Relaxed structures: Pm-3m HoTl(110) on I4/mmm Ba2HfS4(001)

6 cells of HoTl(110) on 5 of Ba2HfS4(001), with [001] along [2-10]; the film is strained by +4.3% and −1.7% in the plane and −0.3% along its normal. The learned potential PET-MAD placed the film on the substrate, for up to three pairs of terminations. DFT then relaxed up to 6 Å on each side of the interface, with the rest of the substrate held and the rest of the film rigid, and the same atoms of each slab alone.

The interface (30 Ba, 15 Hf, 30 Ho, 60 S and 30 Tl atoms), relaxed in r2SCAN+rVV10:
165
Lattice="4.9221 9.8442 0 -9.8442 4.9221 0 0 0 48" pbc="T T F"
S -4.925 4.919 6.683
S -0.003 4.919 6.683
S -4.925 9.841 6.683
S -0.003 9.841 6.683
S 4.919 9.841 6.683
Ba -2.458 2.459 7.101
Ba -7.38 7.381 7.101
Ba -2.458 7.381 7.101
Ba 2.464 7.381 7.101
Ba -2.458 12.303 7.101
S -4.918 2.459 9.242
S 0.004 2.459 9.242
S -7.382 4.919 9.242
Hf -4.921 4.92 9.202
S -2.46 4.919 9.242
Hf 0.001 4.92 9.202
S -4.918 7.381 9.242
S 0.004 7.381 9.242
S -7.382 9.841 9.242
Hf -4.921 9.842 9.202
S -2.46 9.841 9.242
Hf 0.001 9.842 9.202
S 2.462 9.841 9.242
S -4.918 12.303 9.242
Hf -4.921 14.764 9.202
Ba -2.461 2.461 11.476
Ba -7.383 7.383 11.476
Ba -2.461 7.383 11.476
Ba 2.461 7.383 11.476
Ba -2.461 12.305 11.476
S 0 0 11.795
S -4.922 4.922 11.795
S 0 4.922 11.795
S -4.922 9.844 11.795
S 0 9.844 11.795
S -2.461 2.461 14.55
S -7.383 7.383 14.55
S -2.461 7.383 14.55
S 2.461 7.383 14.55
S -2.461 12.305 14.55
Ba 0 0 14.869
Ba -4.922 4.922 14.869
Ba 0 4.922 14.869
Ba -4.922 9.844 14.869
Ba 0 9.844 14.869
S -4.922 2.461 17.107
Hf -2.461 2.461 17.107
S 0 2.461 17.107
S -7.383 4.922 17.107
S -2.461 4.922 17.107
S 2.461 4.922 17.107
Hf -7.383 7.383 17.107
S -4.922 7.383 17.107
Hf -2.461 7.383 17.107
S 0 7.383 17.107
Hf 2.461 7.383 17.107
S -2.461 9.844 17.107
S 2.461 9.844 17.107
S -4.922 12.305 17.107
Hf -2.461 12.305 17.107
Ba 0 0 19.345
Ba -4.922 4.922 19.345
Ba 0 4.922 19.345
Ba -4.922 9.844 19.345
Ba 0 9.844 19.345
S -2.461 2.461 19.663
S -7.383 7.383 19.663
S -2.461 7.383 19.663
S 2.461 7.383 19.663
S -2.461 12.305 19.663
S 0 0 22.419
S -4.922 4.922 22.419
S 0 4.922 22.419
S -4.922 9.844 22.419
S 0 9.844 22.419
Ba -2.461 2.461 22.738
Ba -7.383 7.383 22.738
Ba -2.461 7.383 22.738
Ba 2.461 7.383 22.738
Ba -2.461 12.305 22.738
Hf -9.826 4.929 24.768
Hf -0.03 4.909 24.78
Hf -4.947 4.939 24.942
S -4.933 7.405 24.879
Hf 0.032 9.808 24.943
Hf -4.911 9.858 24.943
S 0.002 12.287 24.943
S -7.417 4.923 25.014
S -2.455 4.939 25.008
S 2.413 4.926 25.017
S -2.436 9.802 25.019
S -0.017 7.323 25.123
S 2.521 9.834 25.07
S -4.875 12.362 25.181
S -0.048 2.457 25.315
Ba -7.281 7.407 27.015
Ba -2.689 2.611 27.122
Ba 2.444 7.309 27.102
Ba -2.658 7.381 27.193
Ba -2.2 12.09 27.194
S -4.953 5.052 27.501
S -5.02 9.761 27.523
S 0.248 9.824 27.618
S -0.626 5.182 28.497
S -8.285 4.659 28.744
Ho -6.087 5.577 29.94
Ho -5.134 9.492 30.122
Ho 1.154 10.029 30.126
Tl -0.695 0.94 30.396
Tl -8.012 8.445 30.482
Tl -2.083 10.039 30.532
Tl -4.697 2.998 30.626
Ho -1.705 3.839 30.571
Ho -0.138 6.812 30.563
Tl 2.971 7.392 30.564
Tl -3.416 6.872 30.658
Ho -3.719 12.845 30.7
Tl -5.832 7.684 32.936
Tl -7.428 4.599 33.044
Tl -2.615 1.954 33.05
Ho 0.675 2.342 33.105
Ho -4.18 4.935 33.15
Ho 2.441 5.57 33.106
Tl 0.812 8.532 33.139
Tl -0.829 5.269 33.229
Ho -2.488 8.222 33.215
Ho 3.981 9.022 33.196
Tl -4.15 10.969 33.185
Ho -0.895 11.446 33.177
Tl -0.136 0.801 35.771
Tl -5.059 3.262 35.771
Ho -1.777 3.672 35.771
Tl 1.504 4.082 35.771
Ho -6.699 6.133 35.771
Tl -3.418 6.543 35.771
Ho -0.136 6.954 35.771
Tl 3.145 7.364 35.771
Ho -5.059 9.415 35.771
Tl -1.777 9.825 35.771
Ho 1.504 10.235 35.771
Ho -3.418 12.696 35.771
Tl -2.593 2.031 38.419
Ho 0.686 2.443 38.435
Tl -7.515 4.492 38.419
Ho -4.236 4.904 38.435
Tl -0.952 5.313 38.419
Ho 2.327 5.725 38.435
Tl -5.875 7.774 38.419
Ho -2.595 8.186 38.435
Tl 0.688 8.594 38.419
Ho 3.968 9.006 38.435
Tl -4.234 11.055 38.419
Ho -0.954 11.467 38.435
Ho -1.777 3.661 41.075
Ho -6.699 6.122 41.075
Ho -0.137 6.942 41.075
Ho -5.059 9.403 41.075
Ho 1.504 10.223 41.075
Ho -3.418 12.685 41.075
Tl -0.128 0.79 41.236
Tl -5.051 3.251 41.236
Tl 1.512 4.072 41.236
Tl -3.41 6.533 41.236
Tl 3.153 7.353 41.236
Tl -1.769 9.814 41.236

The strained slab of Pm-3m HoTl(110) alone (30 Ho and 30 Tl atoms), relaxed in r2SCAN+rVV10:
60
Lattice="4.9221 9.8442 0 -9.8442 4.9221 0 0 0 24" pbc="T T F"
Tl -4.237 2.858 6.591
Tl -9.159 5.319 6.59
Tl -2.595 6.139 6.591
Tl -7.518 8.6 6.591
Tl -0.955 9.42 6.59
Tl -5.878 11.881 6.591
Ho -1.065 3.322 6.687
Ho -5.988 5.783 6.688
Ho 0.576 6.604 6.687
Ho -4.346 9.065 6.689
Ho 2.217 9.884 6.688
Ho -2.707 12.347 6.688
Tl -2.305 1.893 9.298
Tl -7.228 4.354 9.298
Tl -0.665 5.175 9.298
Tl -5.586 7.635 9.299
Tl 0.976 8.456 9.298
Tl -3.945 10.917 9.298
Ho 0.976 2.302 9.368
Ho -3.946 4.763 9.367
Ho 2.618 5.583 9.368
Ho -2.305 8.045 9.367
Ho 4.258 8.865 9.367
Ho -0.664 11.326 9.367
Tl -0.068 0.773 11.972
Tl -4.99 3.234 11.972
Ho -1.709 3.644 11.972
Tl 1.573 4.054 11.972
Ho -6.631 6.105 11.972
Tl -3.349 6.515 11.972
Ho -0.068 6.925 11.972
Tl 3.214 7.335 11.972
Ho -4.99 9.386 11.972
Tl -1.709 9.796 11.972
Ho 1.573 10.207 11.972
Ho -3.349 12.668 11.972
Tl -2.524 2.003 14.621
Ho 0.755 2.415 14.636
Tl -7.447 4.464 14.621
Ho -4.167 4.876 14.636
Tl -0.884 5.284 14.621
Ho 2.396 5.696 14.636
Tl -5.806 7.745 14.621
Ho -2.526 8.158 14.636
Tl 0.757 8.566 14.621
Ho 4.037 8.978 14.636
Tl -4.165 11.027 14.621
Ho -0.886 11.439 14.636
Ho -1.709 3.632 17.276
Ho -6.631 6.093 17.276
Ho -0.068 6.914 17.276
Ho -4.99 9.375 17.276
Ho 1.573 10.195 17.276
Ho -3.349 12.656 17.276
Tl -0.06 0.762 17.438
Tl -4.982 3.223 17.438
Tl 1.581 4.043 17.438
Tl -3.341 6.505 17.438
Tl 3.222 7.325 17.438
Tl -1.7 9.786 17.438
